Relaxed point defects in PdC2Na2 (P-3m1)

Each is one defect in a periodic cell, named by the atoms that it adds and removes. Nearby atoms may have rearranged, and its site needn't be the most stable one. Unless it was free, the lattice is the bulk crystal's, which may come from another functional.

C in place of one Na atom (C25Na23Pd12, charge +2, atomic moments summing to 0.8 μB), loosely relaxed in r2SCAN+rVV10:
60
Lattice="8.805 0 -5.242 -4.4025 7.6254 -5.242 4.4025 7.6254 5.242" pbc="T T T"
C 4.415 8.804 -8.448
C 4.437 8.031 -7.421
C 0.109 7.569 -7.272
C 6.671 11.534 -7.121
C 6.72 3.626 -7.002
Na 6.695 9.081 -6.664
Na 4.551 4.846 -6.572
Na 2.148 9.015 -6.644
Pd 4.465 7.57 -5.522
Pd 0.012 7.606 -5.279
Pd 8.767 7.582 -5.281
Pd 2.087 11.463 -5.119
Pd 6.687 11.601 -5.097
Pd 7.33 3.192 -5.011
Pd 2.257 3.778 -5.029
C 8.807 2.204 -4.129
Na 4.571 2.454 -3.919
Na 2.188 6.392 -3.791
Na -2.317 6.541 -3.805
Na 8.749 10.119 -3.803
Na 4.424 10.202 -3.767
Na 6.622 6.202 -3.662
Na -0.087 10.185 -3.747
Na 6.739 14.127 -3.627
C 4.429 7.558 -3.497
C 8.78 7.524 -3.293
C -0.054 7.646 -3.291
C 6.706 3.656 -3.138
C 2.161 11.45 -3.093
C 6.669 11.531 -3.078
C 2.187 3.748 -3.005
C 4.382 7.562 -2.231
C 8.745 7.454 -2.031
C -0.049 7.646 -2.027
Na 2.402 1.198 -1.861
C 6.516 3.817 -1.9
Na 10.854 8.711 -1.865
C 6.672 11.445 -1.812
C 2.188 11.482 -1.826
C 2.035 3.668 -1.747
Na -0.055 5.141 -1.692
Na 8.788 4.866 -1.576
Na 4.239 4.935 -1.491
Na 2.145 8.948 -1.49
Na 6.628 8.865 -1.467
Na 4.437 12.673 -1.46
Na 0.045 12.831 -1.473
Pd 0.033 0.751 -0.296
Pd 4.347 7.536 -0.216
Pd 8.814 7.489 -0.04
Pd 2.167 11.499 0.207
Pd 1.47 3.233 0.257
Na 2.147 6.149 1.33
Na 6.612 6.331 1.414
Na 4.382 10.107 1.553
C 4.357 7.556 1.786
C 8.873 7.563 1.949
C 2.079 3.708 2.131
C 2.198 11.422 2.229
C 4.425 7.669 3.045

C in place of one Na atom (C25Na23Pd12, charge -2, atomic moments summing to 0.6 μB), loosely relaxed in r2SCAN+rVV10:
60
Lattice="8.805 0 -5.242 -4.4025 7.6254 -5.242 4.4025 7.6254 5.242" pbc="T T T"
C 4.18 8.472 -8.202
C 0.131 7.554 -7.282
C 4.445 7.672 -7.215
C 6.729 11.611 -7.211
C 6.744 3.624 -6.894
Na 6.498 9.142 -6.78
Na 4.557 4.939 -6.652
Na 2.259 8.973 -6.602
Pd 4.559 7.456 -5.294
Pd 0.051 7.601 -5.282
Pd 8.693 7.681 -5.289
Pd 6.681 11.679 -5.204
Pd 2.179 11.436 -5.001
Pd 7.23 3.072 -4.93
C 8.261 1.615 -3.989
Na 4.582 2.458 -3.962
Na 6.636 6.078 -3.808
Na 2.241 6.331 -3.788
Na -2.479 6.749 -3.832
Na 4.492 10.091 -3.787
Na -0.083 10.221 -3.751
Na 8.734 10.199 -3.822
Na 6.886 14.304 -3.823
C 4.488 7.489 -3.347
C 8.72 7.571 -3.3
C -0.046 7.655 -3.299
C 2.226 3.739 -3.21
C 6.647 11.563 -3.215
C 6.621 3.701 -3.027
C 2.232 11.455 -2.98
C 4.295 7.597 -2.104
C 2.063 3.732 -1.954
C 8.722 7.44 -2.043
C -0.1 7.707 -2.037
C 6.679 11.381 -1.962
Na 10.856 8.717 -1.875
C 6.493 3.81 -1.773
Na 2.474 1.292 -1.725
Na 8.778 4.788 -1.725
C 2.208 11.536 -1.714
Na -0.084 5.134 -1.56
Na 6.569 8.761 -1.482
Na 4.482 12.66 -1.537
Na 0.072 12.952 -1.466
Na 4.251 4.955 -1.413
Na 2.125 9.003 -1.433
Pd 0.029 0.89 -0.477
Pd 4.257 7.547 -0.162
Pd 8.833 7.445 -0.057
Pd 1.926 3.623 0.043
Pd 6.665 11.335 0.032
Pd 2.201 11.568 0.307
Na 2.12 6.218 1.269
Na 6.602 6.377 1.409
Na 4.412 10.096 1.664
C 4.363 7.497 1.771
C 8.886 7.53 1.94
C 2.153 3.805 2.034
C 2.199 11.451 2.339
C 4.581 7.74 2.989

C in place of one Pd atom (C25Na24Pd11, charge +2, atomic moments summing to 1.2 μB), loosely relaxed in r2SCAN+rVV10:
60
Lattice="8.805 0 -5.242 -4.4025 7.6254 -5.242 4.4025 7.6254 5.242" pbc="T T T"
C 4.401 7.63 -9.268
C 4.399 7.634 -7.968
C 6.665 3.844 -7.24
C -0.003 7.56 -7.239
C 6.552 11.475 -7.234
Na 4.409 4.886 -6.845
Na 2.017 8.993 -6.845
Na 6.777 9.007 -6.846
Pd 4.413 7.613 -6.032
Pd 2.195 3.876 -5.245
Pd 6.64 3.885 -5.245
Pd 0.03 7.56 -5.247
Pd 8.75 7.599 -5.24
Pd 2.265 11.406 -5.239
Pd 6.518 11.455 -5.248
Na 4.409 2.636 -3.837
Na 0.074 10.113 -3.838
Na 8.717 10.132 -3.844
Na 8.806 2.685 -3.664
Na -2.084 6.285 -3.667
Na 2.292 6.406 -3.713
Na 6.514 6.412 -3.715
Na 4.405 10.063 -3.715
Na 6.481 13.92 -3.668
C 0.044 7.595 -3.251
C 2.229 11.384 -3.254
C 6.548 11.422 -3.26
C 2.232 3.867 -3.25
C 6.608 3.878 -3.245
C 8.743 7.633 -3.25
C 4.401 7.627 -2.852
C 2.252 3.809 -1.988
C 6.632 3.844 -1.983
C 0.011 7.581 -1.989
C 8.783 7.662 -1.988
C 2.184 11.389 -1.992
C 6.569 11.446 -1.997
Na 2.331 1.31 -1.565
C 4.405 7.624 -1.585
Na 10.904 8.985 -1.562
Na -0.028 12.574 -1.57
Na 0.088 5.081 -1.446
Na 4.435 5.084 -1.397
Na 8.771 5.157 -1.449
Na 2.183 8.857 -1.392
Na 6.588 8.927 -1.395
Na 4.364 12.642 -1.448
Pd 2.261 3.757 0.005
Pd 8.822 7.694 0.002
Pd 2.135 11.407 0
Pd 4.402 7.632 0.512
Na 2.058 6.279 1.495
Na 6.751 6.269 1.493
Na 4.414 10.322 1.493
C 2.245 3.778 1.993
C 8.815 7.687 1.988
C 2.15 11.416 1.987
C 4.408 7.618 2.503
C 4.405 7.622 3.807
C 4.403 7.625 5.132

C in place of one Pd atom (C25Na24Pd11, charge +4), loosely relaxed in r2SCAN+rVV10:
60
Lattice="8.805 0 -5.242 -4.4025 7.6254 -5.242 4.4025 7.6254 5.242" pbc="T T T"
C 4.39 7.628 -9.303
C 4.387 7.63 -8.005
C 6.657 3.854 -7.23
C -0.018 7.546 -7.23
C 6.537 11.479 -7.232
Na 4.384 4.843 -6.852
Na 1.985 8.996 -6.86
Na 6.804 9.017 -6.851
Pd 4.402 7.629 -6.098
Pd 2.19 3.847 -5.237
Pd 6.633 3.904 -5.244
Pd 0.026 7.548 -5.244
Pd 8.741 7.595 -5.243
Pd 2.25 11.414 -5.238
Pd 6.492 11.453 -5.244
Na 8.683 10.126 -3.855
Na 4.403 2.63 -3.844
Na 0.068 10.101 -3.837
Na 8.804 2.71 -3.654
Na 2.285 6.391 -3.703
Na 6.497 6.438 -3.694
Na 4.379 10.054 -3.662
Na 6.454 13.906 -3.659
Na -2.075 6.278 -3.646
C 6.596 3.892 -3.252
C 0.051 7.591 -3.255
C 8.734 7.635 -3.256
C 6.519 11.41 -3.251
C 2.236 3.854 -3.247
C 2.211 11.378 -3.246
C 4.382 7.623 -2.81
C 2.251 3.808 -1.983
C 6.622 3.849 -1.988
C 0.021 7.575 -1.99
C 8.76 7.653 -1.99
C 2.183 11.371 -1.981
C 6.543 11.42 -1.987
Na 2.335 1.32 -1.561
Na 10.861 8.999 -1.595
Na -0.035 12.548 -1.564
Na 8.759 5.167 -1.46
C 4.398 7.614 -1.544
Na 0.098 5.082 -1.425
Na 4.426 5.078 -1.436
Na 2.183 8.845 -1.409
Na 6.574 8.918 -1.405
Na 4.359 12.626 -1.415
Pd 2.273 3.757 0.007
Pd 8.793 7.699 0.004
Pd 2.133 11.385 0.011
Pd 4.402 7.612 0.551
Na 2.037 6.27 1.492
Na 6.754 6.258 1.511
Na 4.404 10.35 1.5
C 2.245 3.781 1.993
C 8.799 7.684 1.996
C 2.129 11.417 1.995
C 4.392 7.62 2.493
C 4.388 7.622 3.801
C 4.389 7.623 5.109

C in place of one Pd atom (C25Na24Pd11, charge -2), loosely relaxed in r2SCAN+rVV10:
60
Lattice="8.805 0 -5.242 -4.4025 7.6254 -5.242 4.4025 7.6254 5.242" pbc="T T T"
C 4.444 7.586 -9.894
C 4.421 7.631 -8.586
C -0.07 7.651 -7.276
C 4.379 7.708 -7.275
C 6.699 11.513 -7.256
C 6.564 3.808 -7.235
Na 4.4 5.148 -6.68
Na 2.154 8.889 -6.655
Na 6.606 8.937 -6.679
Pd 4.389 7.674 -5.351
Pd -0.114 7.726 -5.284
Pd 2.245 11.43 -5.251
Pd 6.762 11.496 -5.263
Pd 6.53 3.76 -5.241
Na 4.486 10.187 -3.878
Na 6.551 6.346 -3.789
Na 2.178 6.399 -3.838
Na 4.256 2.441 -3.705
Na -2.24 6.418 -3.714
Na 6.699 13.991 -3.705
Na 8.765 2.469 -3.648
Na 8.935 10.104 -3.614
Na 0.006 10.33 -3.601
C 4.391 7.646 -3.426
C 2.107 3.797 -3.272
C 6.534 3.762 -3.261
C 8.801 7.575 -3.294
C -0.031 7.721 -3.297
C 2.274 11.449 -3.254
C 6.705 11.439 -3.276
C 4.451 7.49 -2.175
C 2.109 3.73 -2.01
C 6.602 3.786 -1.999
C 8.859 7.588 -2.032
C 0.012 7.666 -2.034
C 6.638 11.426 -2.013
C 2.19 11.489 -1.994
Na 4.349 4.912 -1.607
Na 8.849 5.049 -1.509
Na -0.043 5.069 -1.514
Na 6.619 8.849 -1.512
Na 2.322 8.878 -1.485
Na 4.413 12.735 -1.452
Na 0.023 13.351 -1.151
Na 1.671 1.073 -1.08
Na 11.385 8.729 -0.874
Pd 4.576 7.317 -0.251
Pd 2.118 3.775 -0.017
Pd -0.009 7.618 -0.043
Pd 8.881 7.573 -0.04
Pd 6.568 11.434 -0.021
Pd 2.183 11.503 -0.006
Na 4.324 10.047 1.418
Na 6.718 6.324 1.455
Na 2.254 6.413 1.47
C 4.518 7.453 1.689
C 2.155 3.844 1.973
C 8.862 7.582 1.953
C 2.202 11.505 1.988
C 4.16 7.941 2.782

C in place of one Pd atom (C25Na24Pd11, charge +1, atomic moments summing to 0.6 μB), relaxed in r2SCAN+rVV10:
60
Lattice="8.805 0 -5.242 -4.4025 7.6254 -5.242 4.4025 7.6254 5.242" pbc="T T T"
C 4.407 7.628 -9.221
C 4.402 7.628 -7.916
C 6.651 3.827 -7.231
C -0.019 7.579 -7.232
C 6.57 11.468 -7.237
Na 4.4 4.94 -6.838
Na 2.068 8.946 -6.831
Na 6.717 8.97 -6.841
Pd 4.41 7.608 -5.918
Pd 2.191 3.859 -5.243
Pd 6.636 3.866 -5.248
Pd 0.017 7.575 -5.245
Pd 8.763 7.606 -5.242
Pd 2.249 11.418 -5.245
Pd 6.548 11.451 -5.247
Na 4.401 2.617 -3.792
Na 2.304 6.415 -3.791
Na 6.508 6.42 -3.774
Na 4.401 10.045 -3.779
Na 0.069 10.129 -3.796
Na 8.73 10.131 -3.811
Na 8.815 2.614 -3.71
Na -2.134 6.324 -3.692
Na 6.566 13.962 -3.723
C 2.223 3.866 -3.25
C 6.614 3.86 -3.26
C 0.039 7.6 -3.257
C 2.231 11.406 -3.252
C 6.551 11.428 -3.255
C 8.755 7.621 -3.25
C 4.403 7.624 -2.922
C 2.25 3.803 -1.99
C 6.621 3.829 -1.998
C 0.016 7.598 -1.994
C 8.788 7.654 -1.987
C 2.177 11.411 -1.99
C 6.575 11.432 -1.993
C 4.404 7.628 -1.651
Na 2.239 1.269 -1.519
Na 0.081 5.088 -1.467
Na 8.772 5.133 -1.479
Na 10.958 8.939 -1.536
Na -0.033 12.648 -1.529
Na 4.375 12.656 -1.481
Na 4.426 5.105 -1.389
Na 2.207 8.865 -1.387
Na 6.577 8.903 -1.38
Pd 2.247 3.767 0.002
Pd 8.829 7.679 0.003
Pd 2.151 11.428 0.005
Pd 4.401 7.638 0.445
Na 2.119 6.311 1.513
Na 6.696 6.314 1.503
Na 4.412 10.275 1.511
C 2.234 3.782 1.987
C 8.821 7.67 1.992
C 2.156 11.427 1.993
C 4.403 7.626 2.521
C 4.4 7.624 3.828
C 4.407 7.625 5.167

C in place of one Pd atom (C25Na24Pd11, charge -1, atomic moments summing to 0.6 μB), loosely relaxed in r2SCAN+rVV10:
60
Lattice="8.805 0 -5.242 -4.4025 7.6254 -5.242 4.4025 7.6254 5.242" pbc="T T T"
C 4.491 7.477 -9.913
C 4.425 7.611 -8.619
C 4.361 7.708 -7.311
C 6.564 3.814 -7.235
C -0.111 7.652 -7.245
C 6.723 11.513 -7.24
Na 4.378 5.116 -6.678
Na 2.093 8.88 -6.669
Na 6.64 8.957 -6.67
Pd 4.354 7.716 -5.387
Pd -0.107 7.741 -5.254
Pd 2.257 11.417 -5.25
Pd 6.525 3.792 -5.24
Pd 6.76 11.494 -5.247
Na 6.553 6.349 -3.769
Na 2.167 6.401 -3.826
Na 4.516 10.204 -3.84
Na 4.253 2.456 -3.718
Na 8.798 2.506 -3.683
Na -2.176 6.406 -3.726
Na 6.671 13.979 -3.703
Na 8.928 10.097 -3.645
Na 0.019 10.307 -3.587
C 4.378 7.657 -3.447
C 2.109 3.801 -3.255
C 6.55 3.752 -3.257
C 8.798 7.57 -3.262
C -0.023 7.72 -3.266
C 2.285 11.427 -3.253
C 6.713 11.442 -3.258
C 4.478 7.495 -2.2
C 2.125 3.719 -1.994
C 6.63 3.762 -1.997
C 8.856 7.589 -2.001
C 0.018 7.652 -2.005
C 6.627 11.436 -1.997
C 2.196 11.473 -1.995
Na 4.357 4.918 -1.568
Na -0.023 5.057 -1.504
Na 8.872 5.055 -1.503
Na 2.321 8.877 -1.489
Na 6.652 8.879 -1.513
Na 4.4 12.746 -1.437
Na 1.706 1.062 -1.17
Na -0.007 13.311 -1.229
Na 11.294 8.739 -0.975
Pd 4.604 7.368 -0.268
Pd 2.125 3.751 -0.001
Pd 0.014 7.613 -0.015
Pd 8.877 7.585 -0.008
Pd 6.536 11.438 -0.007
Pd 2.143 11.53 -0.008
Na 4.312 10.074 1.429
Na 6.707 6.298 1.456
Na 2.256 6.414 1.457
C 4.53 7.49 1.682
C 2.183 3.843 1.989
C 8.829 7.583 1.985
C 2.187 11.516 1.989
C 4.09 7.948 2.759
